Relaxed structures from a DFT study of an adlayer of CHC on Si-terminated PtSi(011) (axes b < a < c)

They can include metastable forms and reference structures, such as a clean host or a free molecule. Learned potentials proposed many of the starting structures, and made any amorphous part.

A slab (C16H8Pt48Si48), relaxed in rev-vdW-DF2 with the first 48 atoms held:
120
Lattice="13.2958 0 0 -5.9615 11.8844 0 0 0 27.5" pbc="T T F"
Si 6.135 1.099 6
Si 12.101 1.52 6
Si 1.321 4.07 6
Si 7.286 4.491 6
Si -3.494 7.041 6
Si 2.472 7.462 6
Si 4.988 10.012 6
Si -2.342 10.433 6
Pt 3.877 0.831 6.859
Pt 8.06 2.352 6.859
Pt -0.938 3.802 6.859
Pt 3.245 5.323 6.859
Pt 7.544 6.773 6.859
Pt -1.569 8.294 6.859
Pt 2.729 9.744 6.859
Pt 6.912 11.265 6.859
Pt 10.164 0.376 7.21
Pt 1.167 1.826 7.21
Pt 5.35 3.347 7.21
Pt 9.648 4.797 7.21
Pt 0.535 6.318 7.21
Pt 4.834 7.768 7.21
Pt -4.279 9.289 7.21
Pt 0.019 10.739 7.21
Si 7.906 0.108 8.069
Si 10.422 2.658 8.069
Si 3.091 3.079 8.069
Si 5.607 5.629 8.069
Si -1.723 6.051 8.069
Si 0.793 8.601 8.069
Si 6.758 9.022 8.069
Si -4.021 11.572 8.069
Si 4.608 0.151 9.099
Si 7.124 2.701 9.099
Si -0.206 3.122 9.099
Si 2.31 5.672 9.099
Si 8.275 6.093 9.099
Si -2.505 8.643 9.099
Si 3.461 9.065 9.099
Si 5.977 11.615 9.099
Pt 0.567 0.984 9.958
Pt 4.866 2.433 9.958
Pt 9.049 3.955 9.958
Pt 0.051 5.405 9.958
Pt 4.234 6.926 9.958
Pt 8.533 8.376 9.958
Pt -0.58 9.897 9.958
Pt 3.719 11.347 9.958
Pt 11.184 1.958 10.248
Pt 6.942 0.468 10.269
Pt 2.127 3.439 10.27
Pt 6.367 4.922 10.26
Pt -2.688 6.41 10.265
Pt 1.554 7.897 10.263
Pt 5.786 9.378 10.252
Pt -3.283 10.878 10.273
Si 2.858 1.292 11.08
Si 8.937 1.649 11.076
Si -1.957 4.265 11.074
Si 4.125 4.615 11.077
Si 6.533 7.231 11.065
Si -0.687 7.585 11.074
Si 1.711 10.205 11.088
Si 7.754 10.566 11.155
Si -0.417 1.212 12.277
Si 5.544 1.635 12.285
Si 8.059 4.165 12.296
Si 0.716 4.601 12.29
Si 3.238 7.142 12.293
Si 9.219 7.567 12.271
Si -1.556 10.11 12.277
Si 4.391 10.536 12.298
Pt 10.521 0.978 12.988
Pt 5.25 8.336 13.018
Pt -3.898 9.884 13.043
Pt 1.564 2.395 13.073
Pt 5.712 3.943 13.054
Pt 10.042 5.364 13.055
Pt 0.894 6.909 13.058
Pt 0.422 11.305 13.066
Pt 3.629 0.416 13.164
Pt 7.837 1.887 13.172
Pt -1.226 3.386 13.156
Pt 3.021 4.859 13.164
Pt 7.269 6.349 13.152
Pt -1.781 7.827 13.164
Pt 2.448 9.314 13.165
Pt 6.692 10.831 13.37
Si 1.433 0.186 14.148
Si 3.832 2.729 14.113
Si 9.806 3.119 14.105
Si -0.999 5.682 14.111
Si 4.99 6.097 14.091
Si 7.531 8.624 14.091
Si 0.183 9.066 14.113
Si 2.683 11.628 14.097
C 6.931 11.515 15.266
C 4.583 6.33 15.84
C 3.106 11.362 15.837
C 0.553 0.248 15.87
C 4.11 2.451 15.885
C 9.427 3.295 15.867
C -0.651 5.425 15.871
C 7.847 8.341 15.854
C -0.213 9.254 15.871
H 0.876 0.703 16.799
C 9.155 3.408 17.049
C 4.28 6.492 17.009
C 8.095 8.069 17.015
C 3.446 11.156 16.989
C 4.296 2.249 17.072
C -0.412 5.247 17.052
C -0.488 9.375 17.052
H 4.008 6.639 18.034
H 8.315 7.822 18.033
H 3.746 10.976 18.001
H 4.478 2.074 18.113
H 8.913 3.507 18.087
H -0.198 5.091 18.09
H -0.73 9.482 18.09

A slab (C20H10Pt48Si48), relaxed in rev-vdW-DF2 with the first 48 atoms held:
126
Lattice="13.2958 0 0 -5.9615 11.8844 0 0 0 27.5" pbc="T T F"
Si 6.135 1.099 6
Si 12.101 1.52 6
Si 1.321 4.07 6
Si 7.286 4.491 6
Si -3.494 7.041 6
Si 2.472 7.462 6
Si 4.988 10.012 6
Si -2.342 10.433 6
Pt 3.877 0.831 6.859
Pt 8.06 2.352 6.859
Pt -0.938 3.802 6.859
Pt 3.245 5.323 6.859
Pt 7.544 6.773 6.859
Pt -1.569 8.294 6.859
Pt 2.729 9.744 6.859
Pt 6.912 11.265 6.859
Pt 10.164 0.376 7.21
Pt 1.167 1.826 7.21
Pt 5.35 3.347 7.21
Pt 9.648 4.797 7.21
Pt 0.535 6.318 7.21
Pt 4.834 7.768 7.21
Pt -4.279 9.289 7.21
Pt 0.019 10.739 7.21
Si 7.906 0.108 8.069
Si 10.422 2.658 8.069
Si 3.091 3.079 8.069
Si 5.607 5.629 8.069
Si -1.723 6.051 8.069
Si 0.793 8.601 8.069
Si 6.758 9.022 8.069
Si -4.021 11.572 8.069
Si 4.608 0.151 9.099
Si 7.124 2.701 9.099
Si -0.206 3.122 9.099
Si 2.31 5.672 9.099
Si 8.275 6.093 9.099
Si -2.505 8.643 9.099
Si 3.461 9.065 9.099
Si 5.977 11.615 9.099
Pt 0.567 0.984 9.958
Pt 4.866 2.433 9.958
Pt 9.049 3.955 9.958
Pt 0.051 5.405 9.958
Pt 4.234 6.926 9.958
Pt 8.533 8.376 9.958
Pt -0.58 9.897 9.958
Pt 3.719 11.347 9.958
Pt 6.94 0.465 10.274
Pt 11.172 1.963 10.256
Pt 2.129 3.438 10.258
Pt 6.366 4.915 10.254
Pt -2.681 6.398 10.272
Pt 1.55 7.916 10.287
Pt 5.801 9.384 10.262
Pt -3.283 10.88 10.291
Si 2.858 1.294 11.103
Si 8.918 1.652 11.091
Si -1.95 4.252 11.149
Si 4.12 4.615 11.074
Si 6.544 7.225 11.057
Si -0.702 7.598 11.079
Si 1.703 10.218 11.144
Si 7.771 10.567 11.195
Si -0.39 1.142 12.215
Si 4.327 10.477 12.236
Si 5.478 1.596 12.314
Si 8.02 4.122 12.302
Si 0.667 4.667 12.259
Si 3.174 7.197 12.305
Si 9.179 7.553 12.281
Si -1.617 10.132 12.296
Pt 10.6 0.909 12.889
Pt 1.48 2.495 12.967
Pt 5.663 3.913 13.039
Pt 5.226 8.313 12.959
Pt 2.997 4.907 13.138
Pt 10.004 5.339 13.065
Pt 0.845 6.923 13.09
Pt -1.83 7.82 13.149
Pt -3.947 9.853 13.066
Pt 0.361 11.307 13.066
Pt 3.465 0.427 13.21
Pt 7.856 1.827 13.197
Pt 7.236 6.325 13.151
Pt 2.388 9.357 13.255
Pt -1.198 3.406 13.36
Pt 6.716 10.831 13.457
Si 3.746 2.725 14.08
Si 9.779 3.086 14.082
Si 4.958 6.102 14.073
Si 7.486 8.627 14.105
Si 0.113 9.078 14.132
Si -1.046 5.722 14.192
Si 2.379 11.671 14.594
C 0.659 1.676 14.75
C 4.249 11.68 14.663
Si -4.548 11.847 14.656
C -0.436 2.338 15.066
C 5.321 11.012 15.061
C 4.486 6.329 15.809
C -0.559 9.197 15.807
C 3.964 2.538 15.868
C 9.583 3.091 15.884
C 7.663 8.184 15.852
H -1.031 2.275 15.984
C -0.721 5.603 15.972
H 5.431 10.44 15.989
C 1.831 11.579 16.333
C -4.378 11.329 16.402
C 4.084 6.482 16.949
C -1.148 9.224 16.873
C 7.707 7.769 16.996
C 4.121 2.371 17.064
C 9.456 3.042 17.095
C -0.487 5.468 17.16
C 1.472 11.561 17.496
C -4.27 11.063 17.586
H -1.683 9.253 17.8
H 3.722 6.622 17.947
H 7.746 7.395 17.999
H 4.256 2.22 18.115
H 9.329 2.99 18.157
H -0.275 5.353 18.203
H 1.138 11.529 18.513
H -4.192 10.818 18.625

A slab (C20H10Pt48Si48), relaxed in rev-vdW-DF2 with the first 48 atoms held:
126
Lattice="13.2958 0 0 -5.9615 11.8844 0 0 0 27.5" pbc="T T F"
Si 6.135 1.099 6
Si 12.101 1.52 6
Si 1.321 4.07 6
Si 7.286 4.491 6
Si -3.494 7.041 6
Si 2.472 7.462 6
Si 4.988 10.012 6
Si -2.342 10.433 6
Pt 3.877 0.831 6.859
Pt 8.06 2.352 6.859
Pt -0.938 3.802 6.859
Pt 3.245 5.323 6.859
Pt 7.544 6.773 6.859
Pt -1.569 8.294 6.859
Pt 2.729 9.744 6.859
Pt 6.912 11.265 6.859
Pt 10.164 0.376 7.21
Pt 1.167 1.826 7.21
Pt 5.35 3.347 7.21
Pt 9.648 4.797 7.21
Pt 0.535 6.318 7.21
Pt 4.834 7.768 7.21
Pt -4.279 9.289 7.21
Pt 0.019 10.739 7.21
Si 7.906 0.108 8.069
Si 10.422 2.658 8.069
Si 3.091 3.079 8.069
Si 5.607 5.629 8.069
Si -1.723 6.051 8.069
Si 0.793 8.601 8.069
Si 6.758 9.022 8.069
Si -4.021 11.572 8.069
Si 4.608 0.151 9.099
Si 7.124 2.701 9.099
Si -0.206 3.122 9.099
Si 2.31 5.672 9.099
Si 8.275 6.093 9.099
Si -2.505 8.643 9.099
Si 3.461 9.065 9.099
Si 5.977 11.615 9.099
Pt 0.567 0.984 9.958
Pt 4.866 2.433 9.958
Pt 9.049 3.955 9.958
Pt 0.051 5.405 9.958
Pt 4.234 6.926 9.958
Pt 8.533 8.376 9.958
Pt -0.58 9.897 9.958
Pt 3.719 11.347 9.958
Pt 6.939 0.473 10.275
Pt 11.186 1.974 10.275
Pt 2.145 3.444 10.278
Pt 6.355 4.942 10.269
Pt -2.683 6.418 10.271
Pt 1.52 7.901 10.297
Pt 5.804 9.371 10.29
Pt -3.258 10.865 10.271
Si 2.867 1.292 11.082
Si 8.937 1.652 11.08
Si -1.938 4.279 11.123
Si 4.116 4.643 11.122
Si 6.526 7.222 11.148
Si -0.721 7.587 11.143
Si 1.7 10.213 11.076
Si 7.791 10.563 11.077
Si 7.995 4.144 12.239
Si 0.729 4.596 12.225
Si 3.2 7.151 12.216
Si -0.423 1.225 12.285
Si 5.528 1.577 12.287
Si 9.169 7.564 12.262
Si -1.601 10.107 12.301
Si 4.364 10.553 12.275
Pt 5.658 3.857 12.913
Pt 9.953 5.284 12.916
Pt 10.536 0.981 13.04
Pt 1.57 2.415 13.041
Pt -3.96 9.875 13.045
Pt 0.875 6.86 13.11
Pt 5.155 8.342 13.085
Pt 6.661 10.824 13.148
Pt 0.4 11.287 13.059
Pt 3.57 0.406 13.171
Pt 7.841 1.875 13.177
Pt -1.184 3.412 13.232
Pt -1.797 7.865 13.249
Pt 2.425 9.331 13.155
Pt 3.036 4.929 13.254
Pt 7.265 6.402 13.267
Si 1.299 0.168 14.096
Si 3.799 2.755 14.11
Si 9.84 3.114 14.097
Si 7.405 8.711 14.125
Si 0.19 9.057 14.141
Si 2.668 11.634 14.109
Si -0.445 5.355 14.502
Si 4.425 6.497 14.503
C 5.975 5.736 15.141
C -1.833 6.398 15.125
C 7.139 5.416 15.449
C -2.625 7.299 15.457
C 0.862 0.429 15.835
C 3.094 11.358 15.848
C 4.23 2.478 15.852
C 9.623 3.282 15.898
H 7.991 4.971 15.941
H -3.379 7.897 15.947
C 7.615 8.639 15.934
C -0.131 9.329 15.91
C 0.454 4.769 15.968
C 3.528 7.11 15.958
C 1.12 4.317 16.881
C 2.86 7.55 16.876
C 0.532 0.642 16.989
C 4.553 2.287 17.012
C 3.423 11.163 17.005
C 9.557 3.367 17.113
C 7.716 8.636 17.149
C -0.365 9.561 17.083
H 1.747 3.911 17.649
H 2.232 7.95 17.646
H 0.231 0.838 17.997
H 4.852 2.11 18.025
H 3.724 10.987 18.017
H -0.574 9.778 18.111
H 9.507 3.434 18.181
H 7.79 8.642 18.218

A slab (C20H10Pt48Si48), relaxed in rev-vdW-DF2 with the first 48 atoms held:
126
Lattice="13.2958 0 0 -5.9615 11.8844 0 0 0 27.5" pbc="T T F"
Si 6.135 1.099 6
Si 12.101 1.52 6
Si 1.321 4.07 6
Si 7.286 4.491 6
Si -3.494 7.041 6
Si 2.472 7.462 6
Si 4.988 10.012 6
Si -2.342 10.433 6
Pt 3.877 0.831 6.859
Pt 8.06 2.352 6.859
Pt -0.938 3.802 6.859
Pt 3.245 5.323 6.859
Pt 7.544 6.773 6.859
Pt -1.569 8.294 6.859
Pt 2.729 9.744 6.859
Pt 6.912 11.265 6.859
Pt 10.164 0.376 7.21
Pt 1.167 1.826 7.21
Pt 5.35 3.347 7.21
Pt 9.648 4.797 7.21
Pt 0.535 6.318 7.21
Pt 4.834 7.768 7.21
Pt -4.279 9.289 7.21
Pt 0.019 10.739 7.21
Si 7.906 0.108 8.069
Si 10.422 2.658 8.069
Si 3.091 3.079 8.069
Si 5.607 5.629 8.069
Si -1.723 6.051 8.069
Si 0.793 8.601 8.069
Si 6.758 9.022 8.069
Si -4.021 11.572 8.069
Si 4.608 0.151 9.099
Si 7.124 2.701 9.099
Si -0.206 3.122 9.099
Si 2.31 5.672 9.099
Si 8.275 6.093 9.099
Si -2.505 8.643 9.099
Si 3.461 9.065 9.099
Si 5.977 11.615 9.099
Pt 0.567 0.984 9.958
Pt 4.866 2.433 9.958
Pt 9.049 3.955 9.958
Pt 0.051 5.405 9.958
Pt 4.234 6.926 9.958
Pt 8.533 8.376 9.958
Pt -0.58 9.897 9.958
Pt 3.719 11.347 9.958
Pt 2.122 3.428 10.242
Pt 6.939 0.474 10.272
Pt 11.18 1.981 10.273
Pt 6.359 4.924 10.261
Pt -2.682 6.422 10.267
Pt 1.527 7.906 10.301
Pt 5.807 9.369 10.256
Pt -3.257 10.863 10.27
Si 2.86 1.289 11.074
Si 8.928 1.657 11.096
Si -1.958 4.287 11.129
Si 4.106 4.626 11.054
Si -0.718 7.586 11.146
Si 1.696 10.217 11.086
Si 7.786 10.563 11.069
Si 6.55 7.219 11.154
Si 0.71 4.602 12.217
Si -0.438 1.222 12.281
Si 5.52 1.611 12.303
Si 7.975 4.163 12.269
Si 3.204 7.172 12.258
Si 9.15 7.576 12.277
Si -1.6 10.105 12.296
Si 4.353 10.567 12.277
Pt 9.937 5.304 12.911
Pt 10.52 0.999 13.027
Pt 1.555 2.403 13.011
Pt 5.646 3.95 12.994
Pt 5.191 8.377 13.019
Pt -3.963 9.882 13.05
Pt 3.006 4.884 13.144
Pt 0.881 6.872 13.115
Pt 6.656 10.829 13.136
Pt 0.387 11.299 13.068
Pt 3.565 0.403 13.166
Pt 7.817 1.9 13.195
Pt -1.192 3.415 13.222
Pt -1.802 7.871 13.249
Pt 2.417 9.335 13.164
Pt 7.233 6.398 13.399
Si 1.287 0.172 14.092
Si 3.78 2.719 14.084
Si 9.824 3.13 14.116
Si 4.892 6.176 14.099
Si 0.186 9.057 14.148
Si 2.658 11.651 14.107
Si 7.415 8.739 14.165
Si -0.445 5.363 14.492
C -1.841 6.391 15.113
C 7.394 5.635 15.267
C -2.671 7.253 15.451
C 0.843 0.476 15.822
C 4.151 2.467 15.842
C 4.325 6.437 15.799
C 3.102 11.324 15.833
C 9.84 3.189 15.929
C 0.473 4.769 15.943
H -3.462 7.807 15.935
C -0.106 9.286 15.924
C 7.632 8.799 15.967
C 7.354 5.113 16.369
C 1.165 4.301 16.829
C 3.757 6.692 16.846
C 0.49 0.738 16.958
C 4.44 2.265 17.008
C 3.44 11.068 16.975
C 10.05 3.153 17.129
C -0.287 9.456 17.117
C 7.763 8.889 17.175
H 7.356 4.646 17.331
H 1.813 3.87 17.565
H 3.251 6.921 17.762
H 0.168 0.974 17.952
H 4.713 2.079 18.027
H 3.747 10.838 17.975
H 10.225 3.139 18.185
H 7.872 8.964 18.238
H -0.444 9.61 18.165

A slab (C20H10Pt48Si48), relaxed in rev-vdW-DF2 with the first 48 atoms held:
126
Lattice="13.2958 0 0 -5.9615 11.8844 0 0 0 27.5" pbc="T T F"
Si 6.135 1.099 6
Si 12.101 1.52 6
Si 1.321 4.07 6
Si 7.286 4.491 6
Si -3.494 7.041 6
Si 2.472 7.462 6
Si 4.988 10.012 6
Si -2.342 10.433 6
Pt 3.877 0.831 6.859
Pt 8.06 2.352 6.859
Pt -0.938 3.802 6.859
Pt 3.245 5.323 6.859
Pt 7.544 6.773 6.859
Pt -1.569 8.294 6.859
Pt 2.729 9.744 6.859
Pt 6.912 11.265 6.859
Pt 10.164 0.376 7.21
Pt 1.167 1.826 7.21
Pt 5.35 3.347 7.21
Pt 9.648 4.797 7.21
Pt 0.535 6.318 7.21
Pt 4.834 7.768 7.21
Pt -4.279 9.289 7.21
Pt 0.019 10.739 7.21
Si 7.906 0.108 8.069
Si 10.422 2.658 8.069
Si 3.091 3.079 8.069
Si 5.607 5.629 8.069
Si -1.723 6.051 8.069
Si 0.793 8.601 8.069
Si 6.758 9.022 8.069
Si -4.021 11.572 8.069
Si 4.608 0.151 9.099
Si 7.124 2.701 9.099
Si -0.206 3.122 9.099
Si 2.31 5.672 9.099
Si 8.275 6.093 9.099
Si -2.505 8.643 9.099
Si 3.461 9.065 9.099
Si 5.977 11.615 9.099
Pt 0.567 0.984 9.958
Pt 4.866 2.433 9.958
Pt 9.049 3.955 9.958
Pt 0.051 5.405 9.958
Pt 4.234 6.926 9.958
Pt 8.533 8.376 9.958
Pt -0.58 9.897 9.958
Pt 3.719 11.347 9.958
Pt 6.93 0.47 10.25
Pt 11.189 1.965 10.29
Pt 2.125 3.437 10.258
Pt 6.358 4.954 10.293
Pt -2.677 6.398 10.282
Pt 1.55 7.912 10.262
Pt 5.806 9.376 10.275
Pt -3.278 10.864 10.289
Si 2.873 1.284 11.067
Si 8.935 1.648 11.063
Si -1.955 4.268 11.136
Si 6.541 7.249 11.141
Si -0.696 7.582 11.102
Si 1.696 10.215 11.071
Si 7.767 10.559 11.138
Si 4.104 4.626 11.152
Si 0.661 4.55 12.244
Si 3.271 7.117 12.249
Si 9.219 7.552 12.226
Si 4.376 10.538 12.246
Si -0.483 1.218 12.301
Si 5.521 1.628 12.273
Si 8.049 4.17 12.286
Si -1.611 10.042 12.314
Pt 0.992 6.874 12.931
Pt 1.556 2.356 12.96
Pt 5.727 3.952 13.05
Pt 5.173 8.27 12.987
Pt 0.364 11.271 13.029
Pt 10.474 0.951 13.075
Pt 7.806 1.863 13.126
Pt 10.016 5.344 13.087
Pt 2.439 9.334 13.14
Pt -3.937 9.836 13.093
Pt 3.597 0.396 13.162
Pt -1.268 3.387 13.232
Pt 7.301 6.375 13.247
Pt -1.755 7.743 13.206
Pt 6.681 10.864 13.235
Pt 3.03 4.872 13.392
Si 1.348 0.153 14.116
Si 3.857 2.703 14.086
Si 9.754 3.104 14.123
Si 0.179 8.998 14.085
Si 2.604 11.61 14.085
Si 5.05 6.097 14.202
Si 8.055 8.329 14.489
Si -1.279 5.662 14.627
C 0.588 5.727 14.645
C 1.661 5.035 15.019
C 6.628 9.356 15.047
C 5.831 10.238 15.42
C 9.01 3.253 15.771
C 1.031 0.416 15.884
C 4.111 2.468 15.866
H 1.764 4.448 15.939
C -0.11 9.093 15.873
H 5.061 10.8 15.927
C 2.78 11.437 15.888
C 4.838 6.412 15.977
C 8.909 7.867 16.019
C -1.656 5.212 16.364
C 8.348 3.34 16.79
C 0.816 0.602 17.069
C 4.279 2.304 17.061
C 9.49 7.58 17.05
C -0.35 9.138 17.067
C 2.848 11.319 17.099
C 4.713 6.63 17.17
C -1.74 4.84 17.522
H 7.752 3.433 17.675
H -3.265 7.301 17.93
H 0.634 0.77 18.111
H 4.423 2.146 18.11
H -0.562 9.182 18.115
H 4.603 6.826 18.217
H 2.896 11.214 18.164
H -1.852 4.493 18.529

A slab (C24H12Pt48Si48), relaxed in rev-vdW-DF2 with the first 48 atoms held:
132
Lattice="13.2958 0 0 -5.9615 11.8844 0 0 0 27.5" pbc="T T F"
Si 6.135 1.099 6
Si 12.101 1.52 6
Si 1.321 4.07 6
Si 7.286 4.491 6
Si -3.494 7.041 6
Si 2.472 7.462 6
Si 4.988 10.012 6
Si -2.342 10.433 6
Pt 3.877 0.831 6.859
Pt 8.06 2.352 6.859
Pt -0.938 3.802 6.859
Pt 3.245 5.323 6.859
Pt 7.544 6.773 6.859
Pt -1.569 8.294 6.859
Pt 2.729 9.744 6.859
Pt 6.912 11.265 6.859
Pt 10.164 0.376 7.21
Pt 1.167 1.826 7.21
Pt 5.35 3.347 7.21
Pt 9.648 4.797 7.21
Pt 0.535 6.318 7.21
Pt 4.834 7.768 7.21
Pt -4.279 9.289 7.21
Pt 0.019 10.739 7.21
Si 7.906 0.108 8.069
Si 10.422 2.658 8.069
Si 3.091 3.079 8.069
Si 5.607 5.629 8.069
Si -1.723 6.051 8.069
Si 0.793 8.601 8.069
Si 6.758 9.022 8.069
Si -4.021 11.572 8.069
Si 4.608 0.151 9.099
Si 7.124 2.701 9.099
Si -0.206 3.122 9.099
Si 2.31 5.672 9.099
Si 8.275 6.093 9.099
Si -2.505 8.643 9.099
Si 3.461 9.065 9.099
Si 5.977 11.615 9.099
Pt 0.567 0.984 9.958
Pt 4.866 2.433 9.958
Pt 9.049 3.955 9.958
Pt 0.051 5.405 9.958
Pt 4.234 6.926 9.958
Pt 8.533 8.376 9.958
Pt -0.58 9.897 9.958
Pt 3.719 11.347 9.958
Pt 6.34 4.94 10.245
Pt 1.547 7.906 10.244
Pt 6.924 0.466 10.252
Pt 11.167 1.964 10.258
Pt 2.141 3.443 10.268
Pt -2.685 6.415 10.297
Pt 5.827 9.35 10.289
Pt -3.279 10.883 10.365
Si 1.722 10.213 11.039
Si 2.89 1.3 11.126
Si 8.905 1.668 11.129
Si -1.933 4.271 11.121
Si -0.706 7.602 11.083
Si 7.761 10.555 11.15
Si 4.089 4.628 11.203
Si 6.576 7.209 11.217
Si 5.52 1.611 12.209
Si 0.677 4.548 12.244
Si 4.389 10.506 12.22
Si -0.472 1.151 12.275
Si 8.126 4.224 12.268
Si 3.239 7.084 12.258
Si 9.174 7.631 12.288
Si -1.621 10.138 12.294
Pt 1.537 2.34 12.942
Pt 5.822 3.916 12.91
Pt 0.954 6.878 12.886
Pt 10.481 0.924 13.004
Pt 5.144 8.24 12.98
Pt 0.378 11.299 12.976
Pt -1.21 3.297 13.145
Pt 10.128 5.346 13.076
Pt 2.422 9.327 13.111
Pt -1.776 7.854 13.184
Pt -3.874 9.906 13.183
Pt 6.683 10.795 13.247
Pt 3.631 0.52 13.285
Pt 7.373 6.358 13.326
Pt 7.857 1.963 13.355
Pt 3.042 4.772 13.485
Si 2.64 11.617 14.04
Si 1.323 0.209 14.119
Si 5.028 6.083 14.138
Si 0.18 9.038 14.074
Si 9.894 3.105 14.16
Si 3.727 2.722 14.585
C 0.502 5.727 14.587
Si -1.345 5.961 14.684
C 5.576 2.857 14.765
C 1.547 5.003 14.989
C 6.65 2.181 15.103
Si 8.641 8.982 15.204
C 5.68 9.844 15.157
C 8.271 7.181 15.292
C 6.896 9.589 15.282
C 7.947 6.001 15.537
H 4.67 10.025 15.496
C 0.642 0.553 15.769
C 2.827 11.413 15.838
H 1.583 4.402 15.906
C 4.914 6.255 15.949
C 0.11 9.073 15.884
H 6.865 1.638 16.029
C 9.718 3.131 15.972
H 7.841 5.056 16.047
C 3.186 2.539 16.324
C -1.836 5.978 16.441
C -3.795 9.491 16.722
C 0.019 0.857 16.771
C 2.93 11.28 17.046
C 0.114 8.999 17.1
C 9.578 3.042 17.179
C 4.767 6.359 17.154
C 2.955 2.479 17.518
H -0.528 1.134 17.649
C -2.174 6.142 17.599
C -3.159 9.921 17.665
H 3.02 11.149 18.105
H 9.469 2.983 18.243
H 4.635 6.445 18.214
H 0.113 8.913 18.167
H -2.595 10.32 18.484
H 2.718 2.404 18.56
H -2.492 6.292 18.611

A slab (C24H12Pt48Si48), relaxed in rev-vdW-DF2 with the first 48 atoms held:
132
Lattice="13.2958 0 0 -5.9615 11.8844 0 0 0 27.5" pbc="T T F"
Si 6.135 1.099 6
Si 12.101 1.52 6
Si 1.321 4.07 6
Si 7.286 4.491 6
Si -3.494 7.041 6
Si 2.472 7.462 6
Si 4.988 10.012 6
Si -2.342 10.433 6
Pt 3.877 0.831 6.859
Pt 8.06 2.352 6.859
Pt -0.938 3.802 6.859
Pt 3.245 5.323 6.859
Pt 7.544 6.773 6.859
Pt -1.569 8.294 6.859
Pt 2.729 9.744 6.859
Pt 6.912 11.265 6.859
Pt 10.164 0.376 7.21
Pt 1.167 1.826 7.21
Pt 5.35 3.347 7.21
Pt 9.648 4.797 7.21
Pt 0.535 6.318 7.21
Pt 4.834 7.768 7.21
Pt -4.279 9.289 7.21
Pt 0.019 10.739 7.21
Si 7.906 0.108 8.069
Si 10.422 2.658 8.069
Si 3.091 3.079 8.069
Si 5.607 5.629 8.069
Si -1.723 6.051 8.069
Si 0.793 8.601 8.069
Si 6.758 9.022 8.069
Si -4.021 11.572 8.069
Si 4.608 0.151 9.099
Si 7.124 2.701 9.099
Si -0.206 3.122 9.099
Si 2.31 5.672 9.099
Si 8.275 6.093 9.099
Si -2.505 8.643 9.099
Si 3.461 9.065 9.099
Si 5.977 11.615 9.099
Pt 0.567 0.984 9.958
Pt 4.866 2.433 9.958
Pt 9.049 3.955 9.958
Pt 0.051 5.405 9.958
Pt 4.234 6.926 9.958
Pt 8.533 8.376 9.958
Pt -0.58 9.897 9.958
Pt 3.719 11.347 9.958
Pt 6.932 0.471 10.271
Pt 11.151 1.983 10.28
Pt 2.162 3.429 10.322
Pt 6.365 4.938 10.268
Pt -2.681 6.418 10.274
Pt 1.521 7.894 10.286
Pt 5.825 9.382 10.323
Pt -3.259 10.879 10.273
Si -1.929 4.276 11.103
Si 4.132 4.637 11.123
Si 6.535 7.218 11.148
Si -0.72 7.593 11.141
Si 1.727 10.206 11.053
Si 7.797 10.589 11.12
Si 2.882 1.272 11.156
Si 8.895 1.672 11.164
Si -0.434 1.23 12.208
Si 0.734 4.593 12.21
Si 3.22 7.16 12.204
Si 9.172 7.5 12.233
Si 5.546 1.551 12.271
Si 7.998 4.12 12.261
Si -1.613 10.105 12.262
Si 4.412 10.56 12.251
Pt 5.651 3.828 12.894
Pt 9.97 5.267 12.894
Pt -3.986 9.767 12.908
Pt 10.555 0.986 13.03
Pt 0.43 11.243 12.982
Pt 1.516 2.395 13.112
Pt 0.891 6.859 13.091
Pt 5.172 8.352 13.109
Pt 2.468 9.33 13.137
Pt -1.165 3.43 13.217
Pt 3.025 4.944 13.232
Pt 6.697 10.88 13.233
Pt 3.627 0.459 13.278
Pt 7.266 6.397 13.269
Pt -1.778 7.88 13.259
Pt 7.871 1.901 13.426
Si 3.763 2.804 14.15
Si 7.411 8.739 14.134
Si 0.232 9.034 14.115
Si 2.764 11.597 14.105
Si 9.904 3.144 14.17
Si 0.777 0.532 14.502
Si -0.446 5.381 14.498
Si 4.43 6.494 14.498
C 5.978 5.718 15.123
C -1.829 6.435 15.116
C -3.621 11.68 15.152
C 7.184 1.708 15.318
C 7.135 5.375 15.433
C -2.608 7.354 15.437
C -2.437 11.451 15.469
C 3.275 11.174 15.79
H 7.978 4.91 15.924
H -3.36 7.943 15.94
C 7.672 8.673 15.939
C 0.032 9.241 15.917
C -0.187 0.982 15.973
C 3.941 2.821 15.958
C 9.846 3.501 15.958
C 0.376 4.804 16.008
C 3.526 7.025 15.98
H -1.546 11.116 15.978
C 6.824 1.457 16.456
C 3.778 10.744 16.813
C 12.387 1.233 16.92
C 0.872 4.355 17.025
C 2.874 7.349 16.955
C 9.914 3.81 17.136
C -0.069 9.39 17.123
C 3.987 2.992 17.163
C 7.797 8.711 17.152
H 6.495 1.275 17.458
H 11.714 1.481 17.716
H 4.232 10.355 17.702
H 2.26 7.643 17.781
H 1.335 3.931 17.891
H 4.066 3.143 18.221
H 9.976 4.083 18.17
H 7.896 8.752 18.218
H -0.151 9.524 18.183
